Relaxed structures: amorphous SiO2/HfO2 with an oxide layer of 75% Mo and 25% Sm

Each slab has the added oxide between SiO2 below and HfO2 above. Learned potentials melted, quenched and relaxed it. DFT then relaxed only its middle, for up to 12 steps.

A slab (Hf24Mo6O117Si24Sm2), relaxed in r2SCAN:
173
Lattice="10.5 0 0 0 10.5 0 0 0 30" pbc="T T F"
O 0.84 8.941 5.018
O 9.098 7.178 5.26
O 5.346 7.885 5.337
O 3.725 9.862 5.281
O 8.989 4.465 5.522
O 6.382 10.398 5.471
O 1.665 0.791 5.584
O 8.192 1.866 5.677
O 2.261 3.598 5.749
O 4.191 5.452 5.713
O 6.791 5.821 5.737
Si 2.143 9.735 5.722
Si 9.937 8.491 5.796
Si 5.168 9.394 5.904
O 8.937 9.77 5.886
Si 8.383 5.905 6.006
Si 5.375 6.476 6.135
Si 7.77 0.373 6.185
Si 1.586 2.216 6.346
Si 9.028 3.075 6.374
Si 2.922 4.879 6.54
O 0.037 2.566 6.553
O 1.899 6.135 6.779
O 2.336 8.826 7.083
O 10.449 7.977 7.251
O 5.347 9.317 7.533
O 8.534 5.994 7.632
Si 1.474 7.513 7.559
O 2.355 1.893 7.733
O 5.153 6.781 7.732
O 7.542 0.557 7.781
O 8.458 3.424 7.872
O 3.437 4.273 7.971
Si 5.214 8.133 8.648
Si 8.52 4.809 8.742
Si 2.932 2.97 8.786
O 1.42 7.117 9.144
Si 8.147 1.023 9.241
O 9.5 1.972 9.442
O 3.877 8.409 9.515
O 4.292 2.55 9.582
O 7.185 4.917 9.608
O 9.828 4.858 9.637
O 1.649 2.951 9.81
O 6.406 8.064 9.777
O 6.853 1.694 9.947
O 8.67 10.185 10.01
Si 0.304 2.223 10.412
Si 5.519 2.308 10.625
Si 1.034 7.296 10.72
O 0.055 8.573 10.855
O 0.506 0.71 10.981
Si 3.565 8.601 11.101
Si 9.887 10.017 11.079
Si 6.944 4.879 11.21
Si 9.913 4.782 11.262
Si 6.301 7.763 11.398
O 5.992 3.614 11.468
O 0.382 6.042 11.541
O 2.42 7.554 11.505
O 3.061 10.081 11.474
O 10.437 3.289 11.601
O 6.152 6.187 11.642
O 4.975 1.312 11.75
O 8.423 4.898 11.901
O 4.928 8.402 11.928
O 7.509 8.301 12.315
Si 3.762 0.611 12.513
O 9.252 10.142 12.563
O 2.514 1.588 12.957
Si 8.195 9.276 13.411
O 4.365 10.414 13.825
O 10.212 1.611 14.087
O 7.105 10.152 14.244
Mo 1.337 1.295 14.387
O 9.107 8.472 14.526
O 5.929 5.016 14.64
O 5.442 2.136 14.756
O 3.692 6.537 14.952
O 1.482 10.162 15.023
O 8.047 3.115 15.085
Mo 5.564 0.009 15.347
Mo 6.354 3.536 15.37
O 1.77 2.481 15.643
O 5.064 8.959 15.854
O 3.997 0.685 16.341
Mo 9.487 8.661 16.348
Mo 4.08 5.979 16.5
O 3.877 4.099 16.553
O 9.432 10.421 16.699
O 6.563 0.552 16.818
O 0.53 7.925 16.878
Sm 2.783 9.223 16.858
Sm 8.54 1.979 17.019
O 5.629 6.735 17.057
O 8.239 7.793 17.065
Hf 3.127 2.258 17.162
O 6.505 3.55 17.206
O 10.391 3.728 17.407
O 2.94 6.94 17.451
O 1.872 0.654 17.792
O 4.519 9.153 18.699
O 4.581 2.07 18.759
O 2.082 2.925 18.829
O 9.827 5.652 18.92
O 7.278 1.934 19.005
O 10.02 1.907 18.991
Mo 0.423 3.957 19.022
O 4.567 5.361 18.954
O 1.882 8.918 19.049
O 9.858 9.008 18.961
O 1.684 5.425 19.097
O 7.079 5.553 19.058
Hf 5.828 7.259 19.068
O 7.002 9.039 19.059
Hf 5.854 0.265 19.175
Hf 5.903 3.823 19.241
Hf 0.576 0.135 19.267
Hf 0.565 7.276 19.312
Hf 3.221 2.15 20.506
O 9.697 3.804 20.485
Hf 3.218 5.462 20.496
Hf 8.453 5.602 20.495
O 4.388 7.301 20.544
Hf 3.322 9.038 20.46
Hf 8.435 9.011 20.503
O 4.393 0.329 20.626
Hf 8.566 1.949 20.558
O 9.601 0.214 20.811
O 1.843 0.403 20.841
O 4.448 3.718 20.785
O 9.648 7.306 20.777
O 7.065 0.302 20.926
O 7.177 3.754 20.913
O 1.87 7.239 20.934
O 7.106 7.274 20.918
O 1.869 3.773 21.04
O 3.01 2.032 22.618
O 8.259 2.043 22.61
O 3.012 5.538 22.616
O 8.262 5.529 22.609
O 3.009 9.034 22.617
O 8.257 9.031 22.609
O 0.485 2.036 22.804
O 5.733 2.036 22.804
O 0.488 5.537 22.809
O 5.736 5.535 22.802
O 0.482 9.036 22.803
O 5.731 9.036 22.805
Hf 1.602 0.286 23.1
Hf 6.848 0.286 23.093
Hf 1.605 3.786 23.1
Hf 6.856 3.785 23.095
Hf 1.604 7.287 23.102
Hf 6.851 7.286 23.092
Hf 4.27 2.034 24.2
Hf 9.517 2.035 24.194
Hf 4.272 5.534 24.198
Hf 9.517 5.533 24.196
Hf 4.267 9.034 24.201
Hf 9.515 9.034 24.193
O 0.165 0.285 24.622
O 2.976 0.284 24.572
O 5.418 0.285 24.624
O 8.225 0.287 24.558
O 0.17 3.784 24.624
O 2.981 3.787 24.57
O 5.423 3.785 24.622
O 8.228 3.787 24.571
O 0.167 7.287 24.625
O 2.979 7.287 24.573
O 5.421 7.284 24.621
O 8.227 7.283 24.561

A slab (Hf24Mo6O117Si24Sm2), relaxed in r2SCAN:
173
Lattice="10.5 0 0 0 10.5 0 0 0 31" pbc="T T F"
O 9.739 0.756 5.485
O 1.187 9.284 5.615
O 9.006 8.667 5.813
O 8.738 3.546 5.912
O 8.251 6.157 5.896
Si 10.173 9.781 6.071
O 3.973 8.956 6.214
O 6.047 0.08 6.33
O 2.245 6.961 6.272
Si 9.345 2.083 6.396
O 5.645 2.652 6.421
O 3.972 4.904 6.421
O 6.487 8.022 6.483
Si 2.411 8.58 6.487
Si 8.047 7.609 6.61
Si 8.325 4.835 6.834
O 3.032 2.526 6.939
Si 5.438 9.182 6.889
Si 6.451 1.424 7.134
O 0.265 2.458 7.062
Si 4.377 3.445 7.053
Si 2.793 5.747 7.2
O 8.058 1.578 7.256
Si 1.647 2.975 7.694
O 1.712 4.614 7.672
O 6.914 4.845 7.68
O 10.213 9.863 7.692
O 9.506 5.06 7.946
O 2.159 9.079 8.022
O 8.411 7.379 8.219
O 3.34 6.514 8.513
O 5.422 9.258 8.533
O 4.755 3.789 8.613
O 0.404 7.352 8.616
Si 0.667 8.96 8.636
O 5.941 1.275 8.667
Si 9.608 6.411 8.844
O 1.731 2.239 9.123
Si 6.05 4.673 9.061
Si 6.061 10.38 9.54
O 5.618 6.131 9.646
O 7.15 3.997 10.049
Si 4.04 6.435 9.952
O 0.658 9.588 10.085
O 9.669 3.123 10.232
O 7.493 9.936 10.233
O 9.252 5.787 10.324
Si 0.716 2.585 10.465
Si 8.619 4.293 10.694
O 3.639 5.086 10.772
O 3.525 7.683 10.831
O 5.243 0.124 10.878
O 2.858 0.567 11.018
O 1.369 3.887 11.184
Si 1.447 10.355 11.254
O 0.561 1.252 11.421
O 4.46 2.637 11.398
Si 4.228 1.05 11.687
Si 4.237 4.13 11.925
Si 7.539 9.623 11.859
O 8.264 4.273 12.306
O 1.717 6.438 12.326
Si 2.734 7.775 12.289
O 6.716 8.342 12.335
O 1.771 9.13 12.292
O 9.172 9.353 12.345
O 5.635 4.78 12.424
Si 1.706 4.824 12.46
O 7.194 0.408 12.803
O 3.107 4.254 13.09
Si 6.943 4.301 13.248
O 4.418 0.835 13.264
O 3.811 7.757 13.45
O 0.522 4.384 13.51
O 6.649 2.893 14.056
Mo 9.478 8.952 14.126
Sm 5.898 7.502 14.191
Hf 6.08 0.853 14.347
O 8.464 7.617 14.458
O 7.002 5.231 14.575
O 0.599 8.557 14.703
O 8.891 10.265 15.174
Mo 0.211 4.275 15.31
O 6.323 9.561 15.263
O 9.165 3.419 15.65
O 4.247 6.318 15.744
O 0.18 5.954 15.786
O 4.235 0.798 15.91
Hf 7.126 3.569 16.018
O 1.522 3.543 16.087
O 7.012 1.554 16.208
Sm 0.993 7.824 16.835
Hf 7.632 9.853 16.844
O 5.204 4.025 16.853
O 3.124 8.943 16.985
O 7.946 5.25 17.119
O 7.036 7.838 17.051
Mo 4.153 5.48 17.227
O 9.308 8.48 17.155
Mo 3.927 10.46 17.367
O 2.406 5.877 17.772
Mo 8.359 6.819 17.828
O 5.704 10.391 18.001
O 9.211 0.453 18.074
O 2.67 0.943 18.204
O 5.163 6.479 18.255
O 10.264 6.508 18.313
O 7.672 9.435 19.34
O 7.679 6.679 19.431
O 0.667 3.816 19.478
O 0.46 9.331 19.476
O 7.198 3.957 19.598
O 4.156 4.401 19.575
Hf 1.171 5.672 19.553
Mo 9.217 10.371 19.744
O 3.899 9.757 19.753
Hf 5.898 5.45 19.933
Hf 2.004 0.207 20.026
Hf 5.98 0.035 20.118
O 0.048 1.163 20.404
O 7.868 1.066 20.537
O 2.28 7.25 20.468
O 5.389 1.833 20.727
O 10.386 6.343 20.917
O 2.44 1.831 21.015
O 5.215 6.865 21.087
Hf 7.354 2.929 21.202
Hf 0.524 2.984 21.217
Hf 3.904 3.246 21.178
Hf 0.448 8.124 21.301
Hf 3.923 8.244 21.254
O 9.375 9.412 21.506
O 9.172 3.681 21.68
O 5.721 4.237 21.733
O 2.139 4.294 21.703
O 2.104 9.509 21.72
O 5.556 9.541 21.714
O 0.403 3 23.374
O 3.928 3.001 23.377
O 7.415 2.998 23.38
O 7.427 8.25 23.375
O 0.417 8.251 23.372
O 3.937 8.252 23.37
O 0.418 0.279 23.565
O 3.923 0.28 23.563
O 7.421 0.28 23.572
O 0.42 5.526 23.572
O 3.925 5.527 23.573
O 7.421 5.529 23.578
Hf 2.172 9.669 23.85
Hf 2.17 4.42 23.857
Hf 5.673 4.415 23.866
Hf 9.167 4.414 23.863
Hf 5.674 9.665 23.853
Hf 9.169 9.665 23.856
Hf 0.414 1.752 24.957
Hf 3.919 1.75 24.958
Hf 7.417 1.751 24.965
Hf 0.423 7.003 24.958
Hf 3.928 7.005 24.957
Hf 7.426 7.005 24.964
O 5.667 3.048 25.342
O 9.161 3.048 25.341
O 2.162 3.05 25.324
O 2.178 8.303 25.321
O 5.678 8.302 25.333
O 9.174 8.301 25.335
O 2.168 0.611 25.375
O 5.665 0.605 25.381
O 9.17 0.605 25.383
O 2.174 5.864 25.381
O 5.673 5.86 25.389
O 9.176 5.858 25.387

A slab (Hf24Mo6O117Si24Sm2), relaxed in r2SCAN:
173
Lattice="10.5 0 0 0 10.5 0 0 0 30" pbc="T T F"
O 8.508 2.124 5.133
O 8 7.351 5.144
O 0.157 7.94 5.101
O 2.84 7.321 5.183
O 0.565 1.267 5.288
O 5.411 6.386 5.348
O 2.162 9.77 5.297
O 5.884 2.443 5.373
O 3.276 1.653 5.504
O 7.429 4.682 5.501
O 9.048 9.944 5.499
Si 1.643 8.293 5.68
Si 9.534 1 5.766
Si 7.337 3.072 5.807
Si 6.974 6.236 5.82
Si 9.2 8.319 5.75
Si 1.981 0.748 5.913
Si 3.934 6.487 6.043
Si 4.66 1.943 6.322
O 3.195 5.057 6.268
O 4.979 0.571 7.138
O 1.437 8.235 7.277
O 9.583 1.3 7.37
O 7.467 2.858 7.415
O 4.41 3.12 7.412
O 7.012 6.582 7.421
O 9.196 7.953 7.353
O 4.149 7.168 7.484
O 1.915 0.639 7.558
Si 3.121 4.091 7.555
O 1.792 3.168 7.687
O 7.395 0.229 7.985
Si 8.22 1.629 8.173
Si 5.835 0.018 8.391
Si 8.152 7.243 8.381
Si 1.863 1.843 8.65
O 5.456 8.996 8.674
Si 1.514 8.285 8.849
Si 4.223 8.019 8.852
O 3.246 4.769 9.024
O 2.947 8.977 9.171
O 8.727 6.026 9.323
O 1.611 6.745 9.345
O 7.68 8.36 9.438
O 0.307 8.995 9.628
O 5.71 0.887 9.728
O 0.625 1.738 9.691
O 3.137 1.895 9.698
O 8.419 2.065 9.678
Si 2.863 5.957 10.019
O 4.184 6.933 10.078
Si 8.533 5.686 10.916
Si 7.6 8.448 11.052
Si 8.265 2.583 11.193
O 7.958 4.187 11.2
Si 0.086 9.103 11.238
Si 5.946 0.608 11.3
Si 0.582 1.582 11.313
Si 3.467 2.183 11.296
O 2.228 5.621 11.498
O 7.546 6.868 11.519
O 9.016 9.029 11.547
O 6.457 9.541 11.509
O 9.998 5.733 11.61
O 0.654 0.021 11.719
O 7.072 1.67 11.836
O 4.041 3.58 11.79
O 4.457 0.959 11.878
O 9.731 2.294 11.858
O 1.928 2.219 11.989
O 0.891 7.919 11.999
Si 0.868 6.31 12.243
Sm 3.003 4.386 13.605
O 1.154 5.831 13.736
O 9.468 10.152 13.81
O 8.271 2.733 14.325
O 3.593 2.212 14.359
O 7.177 7.354 14.372
O 3.769 9.803 14.513
O 3.598 6.539 14.586
O 6.152 4.388 14.779
O 1.317 8.698 14.791
Mo 4.219 0.798 15.201
Mo 10.298 9.895 15.222
O 0.995 0.781 15.377
O 6.027 0.814 15.429
Mo 7.604 3.801 15.446
Mo 2.473 7.493 15.51
O 8.873 5.168 15.723
O 1.771 3.892 15.891
Mo 7.805 7.494 15.921
O 9.544 8.152 15.901
O 9.188 0.149 16.447
O 1.405 6.477 16.468
Hf 1.615 2.12 16.712
O 7.05 9.038 16.668
O 3.412 1 16.795
O 7.18 2.716 16.933
Hf 0.113 4.907 16.86
O 3.365 8.216 16.881
Hf 7.31 0.605 16.971
O 10.191 2.842 17.032
O 6.973 6.439 17.081
O 9.643 6.29 18.181
O 5.922 0.939 18.482
O 1.381 1.565 18.73
O 0.948 4.262 18.654
O 1.302 9.329 18.734
O 8.444 1.276 18.791
O 5.227 3.965 18.789
Sm 6.487 7.944 18.789
O 8.475 3.918 18.935
Hf 3.108 8.244 18.976
O 8.589 8.95 19.016
O 4.787 9.475 18.961
Hf 10.119 2.618 19.132
Hf 6.758 2.817 19.1
Hf 10.344 7.856 19.206
O 1.741 6.846 19.346
O 4.471 6.822 19.346
Hf 1.457 0.153 20.302
Mo 5.186 0.241 20.266
Hf 5.055 5.175 20.308
O 6.903 6.386 20.268
O 3.662 1.1 20.387
Hf 1.373 5.196 20.379
Hf 8.544 5.323 20.379
Hf 8.551 10.446 20.377
O 10.2 1.209 20.626
O 6.574 1.377 20.725
O 10.132 6.536 20.736
O 10.24 3.913 20.85
O 3.188 4.41 20.804
O 2.988 9.173 20.806
O 6.621 9.37 20.792
O 6.773 3.956 20.875
O 10.301 9.263 20.851
O 1.463 5.177 22.49
O 4.96 5.184 22.488
O 8.462 5.178 22.485
O 1.464 10.426 22.489
O 4.962 10.433 22.486
O 8.459 10.429 22.486
O 1.461 2.648 22.682
O 4.961 2.656 22.68
O 8.462 2.651 22.682
O 1.461 7.898 22.683
O 4.961 7.906 22.686
O 8.462 7.901 22.677
Hf 3.21 3.769 22.971
Hf 6.712 3.77 22.969
Hf 10.213 3.765 22.971
Hf 3.21 9.018 22.973
Hf 6.712 9.02 22.969
Hf 10.212 9.015 22.968
Hf 1.461 1.179 24.073
Hf 4.961 1.183 24.07
Hf 8.46 1.18 24.071
Hf 1.461 6.429 24.075
Hf 4.961 6.432 24.074
Hf 8.461 6.431 24.069
O 3.212 5.137 24.446
O 6.712 5.137 24.442
O 10.211 5.135 24.443
O 3.212 10.387 24.446
O 6.711 10.387 24.444
O 10.21 10.385 24.44
O 3.21 2.328 24.497
O 6.71 2.33 24.495
O 10.211 2.327 24.501
O 3.209 7.578 24.501
O 6.714 7.58 24.496
O 10.208 7.578 24.497

A slab (Hf24Mo6O117Si24Sm2), relaxed in r2SCAN:
173
Lattice="10.5 0 0 0 10.5 0 0 0 31" pbc="T T F"
O 2.934 7.616 5.433
O 2.021 5.082 5.586
O 2.283 10.496 5.801
O 10.009 3.853 5.952
O 4.697 5.555 5.991
Si 3.159 6.142 6.117
O 1.854 2.555 6.206
O 7.084 4.106 6.207
Si 2.674 8.983 6.315
Si 1.091 3.98 6.385
O 6.705 0.15 6.565
Si 2.622 1.268 6.785
O 4.266 1.364 6.772
Si 8.585 3.684 6.798
O 9.384 10.019 6.761
Si 6.032 5.204 6.881
O 4.204 9.258 6.892
O 8.49 2.088 7.142
O 6.965 6.523 7.134
O 1.292 8.655 7.146
Si 5.177 0.056 7.172
Si 8.154 0.487 7.293
O 9.471 7.399 7.365
Si 10.236 8.835 7.557
O 2.877 6.383 7.704
O 1.141 4.42 7.951
O 8.774 4.814 7.978
Si 8.352 6.4 7.997
O 2.164 1.002 8.344
O 5.543 4.683 8.355
O 5.476 10.496 8.735
Si 2.068 5.465 8.767
O 8.065 0.122 8.871
O 10.206 9.215 9.138
O 3.102 4.315 9.298
O 8.409 7.088 9.488
Si 6.752 10.454 9.776
Si 2.026 1.007 9.929
Si 5.403 5.024 9.97
O 1.185 5.955 10.03
Si 8.957 8.524 10.108
O 0.563 1.571 10.286
O 4.405 6.29 10.364
O 7.461 9.175 10.544
O 3.11 1.977 10.622
O 2.378 10.078 10.56
O 6.56 1.235 10.721
Si 3.309 3.549 10.705
O 6.796 5.347 10.748
O 4.881 3.794 10.926
O 10.273 3.88 11.296
Si 0.906 5.054 11.393
O 9.758 8.319 11.515
Si 10.374 2.271 11.566
O 8.973 1.517 11.733
O 2.265 4.232 11.739
O 3.188 8.09 11.829
Si 4.296 6.945 11.873
Si 3.002 9.672 11.993
Si 7.408 1.566 12.07
Si 6.865 6.037 12.227
O 5.845 7.32 12.231
O 4.474 10.237 12.341
O 0.483 6.142 12.5
O 8.383 6.374 12.521
O 7.088 2.999 12.693
Si 9.75 7.173 12.651
O 0.737 1.961 12.915
O 3.77 5.945 13.034
O 6.938 0.41 13.111
O 1.968 10.143 13.156
Si 5.366 0.409 13.522
O 6.38 5.194 13.535
O 4.867 1.975 13.56
Mo 5.847 3.477 14.112
O 9.777 7.747 14.177
Mo 1.152 0.859 14.401
O 4.31 4.197 14.804
O 3.697 7.853 14.81
Mo 3.551 6.015 14.94
O 5.164 10.298 14.967
O 10.354 10.407 14.961
O 1.931 5.729 15.23
O 0.743 2.389 15.489
O 6.706 3.01 15.488
O 7.854 9.387 15.55
O 2.39 0.327 15.639
Mo 8.743 7.973 15.707
O 7.567 6.647 16.021
Hf 3.862 9.344 16.107
O 4.383 6.031 16.619
O 9.839 8.118 17.102
Mo 0.339 2.958 17.237
O 5.171 8.364 17.343
O 2.433 8.605 17.308
O 9.566 4.168 17.351
Sm 0.707 10.037 17.397
O 9.63 1.386 17.459
O 1.686 4.053 17.513
O 6.133 4.549 17.587
Hf 6.247 6.662 17.641
O 6.798 1.216 17.799
O 4.386 2.426 17.895
O 1.585 1.476 18.076
O 7.469 8.428 18.198
O 4.224 10.37 18.183
Mo 6.055 2.91 18.272
Hf 6.173 9.922 18.55
Sm 3.503 4.833 18.651
O 7.822 3.088 19.024
O 2.23 6.659 19.051
Hf 3.414 8.282 19.134
Hf 8.761 1.32 19.288
O 10.082 6.322 19.326
O 4.931 6.593 19.282
O 9.771 9.943 19.28
Hf 3.128 1.145 19.361
O 10.289 2.992 19.391
O 7.495 6.224 19.421
Hf 8.987 7.996 19.543
O 2.052 9.813 19.606
O 2.795 3.041 19.716
Hf 8.962 4.663 19.675
O 5.511 3.357 19.974
O 7.123 0.32 20.144
O 5.326 8.936 20.206
Hf 1.199 3.243 20.84
Hf 1.201 6.519 20.774
Hf 6.111 7.041 20.939
O 0.121 8.203 20.897
Hf 0.543 10.151 21.041
O 4.416 0.918 21.123
O 2.478 4.898 21.084
O 7.797 8.4 21.122
O 9.611 1.228 21.208
O 1.827 1.312 21.191
O 3.014 7.844 21.175
O 7.809 4.157 21.338
O 10.305 4.805 21.3
Hf 5.952 10.224 21.908
Hf 6.001 3.454 22.032
O 5.125 5.404 22.014
O 6.815 1.667 22.475
O 7.458 6.484 22.494
O 5.444 8.038 22.681
O 1.917 9.846 22.68
O 1.552 3.202 22.805
O 1.771 6.462 22.82
O 9.928 9.821 22.803
Hf 3.128 1.21 22.942
Hf 8.734 1.067 23.094
O 4.177 3.028 23.095
Hf 3.071 4.822 23.119
Hf 8.767 4.89 23.06
O 9.814 6.68 23.058
Hf 3.359 8.246 23.128
O 9.423 2.986 23.299
O 4.355 10.17 23.366
Hf 8.43 8.189 23.465
O 7.427 9.983 23.463
O 6.858 4.402 23.839
Hf 5.985 6.266 23.918
O 3.989 6.413 24.18
Hf 0.735 9.919 24.393
Hf 0.559 3.034 24.499
Hf 0.674 6.572 24.518
O 1.948 1.251 24.605
O 9.943 1.069 24.787
O 1.94 4.677 24.828
O 9.964 4.86 24.84
O 2.029 8.298 24.759
O 7.26 7.393 24.87
O 10.001 8.33 24.943

A slab (Hf24Mo6O117Si24Sm2), relaxed in r2SCAN:
173
Lattice="10.5 0 0 0 10.5 0 0 0 31" pbc="T T F"
O 0.076 7.246 5.397
O 2.615 6.814 5.573
O 7.717 6.801 5.926
O 3.907 4.44 5.978
O 1.752 9.341 6.039
O 5.443 2.107 6.064
O 6.523 4.466 6.115
Si 1.427 7.761 6.149
O 3.986 0.092 6.223
O 5.176 6.732 6.215
Si 9.23 7.217 6.326
Si 3.738 6.014 6.406
O 6.92 10.473 6.409
Si 5.208 3.607 6.541
O 9.103 8.836 6.512
Si 5.449 0.635 6.743
Si 6.545 5.991 6.682
Si 2.524 10.424 6.971
O 1.488 1.186 7.197
Si 8.323 10.082 7.18
O 9.348 0.839 7.382
O 10.342 3.313 7.411
O 9.539 5.99 7.37
O 1.266 7.563 7.765
Si 0.108 1.765 7.891
O 3.376 6.123 7.991
O 5.057 3.62 8.157
Si 10.142 4.735 8.191
O 6.45 5.825 8.333
O 5.37 0.556 8.363
O 2.964 9.984 8.49
O 7.96 9.428 8.606
O 1.083 5.178 8.802
Si 2.001 6.512 8.762
Si 5.653 4.68 9.22
Si 4.172 0.146 9.368
O 9.101 4.498 9.416
O 0.096 1.775 9.52
O 3.564 1.552 9.955
O 6.541 3.747 10.225
O 4.562 5.327 10.236
O 2.378 7.17 10.175
Si 8.26 9.445 10.166
O 7.916 0.499 10.519
O 9.794 8.963 10.563
O 4.736 9.842 10.649
Si 9.466 4.832 10.965
O 9.848 6.378 11.03
Si 0.183 2.216 11.09
O 7.323 8.532 11.129
O 0.192 3.826 11.295
Si 3.076 1.946 11.443
O 1.535 1.606 11.661
O 3.325 3.506 11.732
Si 4.191 4.85 11.744
Si 10.094 7.816 11.724
Si 6.839 3.77 11.819
Si 2.538 7.382 11.765
Si 8.062 1.029 12.025
O 8.243 4.528 11.986
O 9.532 1.653 12.077
O 1.085 7.721 12.321
Si 4.353 9.939 12.257
O 6.967 2.217 12.396
O 3.358 6.094 12.411
O 3.41 8.603 12.355
O 3.824 0.967 12.483
O 5.589 4.536 12.534
Si 7.608 8.602 12.77
O 9.154 8.128 12.971
O 7.741 10.293 13.026
O 6.695 7.599 13.548
O 5.3 9.786 13.51
Sm 4.733 7.433 14.473
Sm 6.189 1.056 14.785
O 6.436 3.236 15.284
O 1.347 4.593 15.263
O 8.287 0.728 15.437
O 4.584 5.401 15.52
O 3.349 8.833 15.585
O 3.185 2.676 15.914
O 0.273 9.874 16.339
Mo 5.888 4.557 16.366
O 5.576 8.061 16.444
O 4.94 0.437 16.538
Mo 1.745 3.45 16.45
O 0.338 2.143 16.58
O 7.053 5.824 16.719
Mo 9.239 1.235 16.868
O 0.894 7.27 16.913
Mo 4.201 9.41 17.03
O 8.673 8.072 17.14
Mo 10.415 8.547 17.407
O 8.228 2.436 17.481
O 9.497 4.655 17.799
O 5.419 4.025 17.966
O 2.059 4.237 18.028
Hf 6.919 7.6 18.044
O 9.067 0.005 18.149
O 2.792 9.601 18.126
O 5.327 8.99 18.569
O 0.298 8.819 19.276
Mo 9.332 4.808 19.452
O 6.288 6.41 19.491
O 8.642 6.517 19.469
O 7.503 8.757 19.78
O 3.854 3.303 19.923
O 0.203 3.516 19.935
O 7.68 3.987 19.949
O 0.559 5.919 19.876
O 3.964 0.44 20.037
O 0.434 0.734 20.019
O 3.779 5.84 19.958
O 7.427 0.821 20.082
Hf 2.145 4.518 20.128
Hf 5.495 4.566 20.062
Hf 2.08 10.044 20.085
Hf 9.156 10.049 20.223
Hf 5.824 10.027 20.312
O 2.274 8.334 21.094
Hf 7.508 7.113 21.236
Hf 0.361 7.125 21.437
O 5.522 8.39 21.419
Hf 3.909 1.967 21.468
Hf 0.334 2.14 21.545
Hf 3.93 7.094 21.497
O 9.297 8.447 21.49
Hf 7.525 2.248 21.567
O 5.707 3.158 21.551
O 2.12 3.137 21.66
O 2.2 0.581 21.896
O 9.185 0.637 21.931
O 5.709 5.83 21.866
O 2.143 5.87 21.933
O 9.16 5.943 21.894
O 5.637 0.664 21.985
O 9.189 3.161 21.963
O 0.425 1.763 23.585
O 3.916 1.762 23.584
O 7.422 1.758 23.582
O 0.429 7.01 23.566
O 3.912 7.01 23.567
O 7.422 7.004 23.564
O 0.424 4.48 23.777
O 3.924 4.481 23.778
O 7.423 4.476 23.768
O 0.427 9.734 23.768
O 3.922 9.735 23.768
O 7.424 9.73 23.761
Hf 5.674 0.348 24.06
Hf 9.175 0.348 24.061
Hf 2.174 0.354 24.065
Hf 2.173 5.598 24.056
Hf 5.674 5.592 24.052
Hf 9.174 5.591 24.051
Hf 7.424 8.256 25.147
Hf 0.424 3.011 25.172
Hf 3.923 3.011 25.171
Hf 7.424 3.009 25.168
Hf 0.426 8.258 25.152
Hf 3.922 8.259 25.153
O 2.173 1.715 25.547
O 5.674 1.713 25.538
O 9.174 1.711 25.54
O 2.172 6.965 25.531
O 5.672 6.963 25.518
O 9.175 6.961 25.519
O 2.174 4.16 25.591
O 5.677 4.157 25.59
O 9.17 4.156 25.589
O 2.174 9.408 25.584
O 5.676 9.404 25.579
O 9.172 9.401 25.577
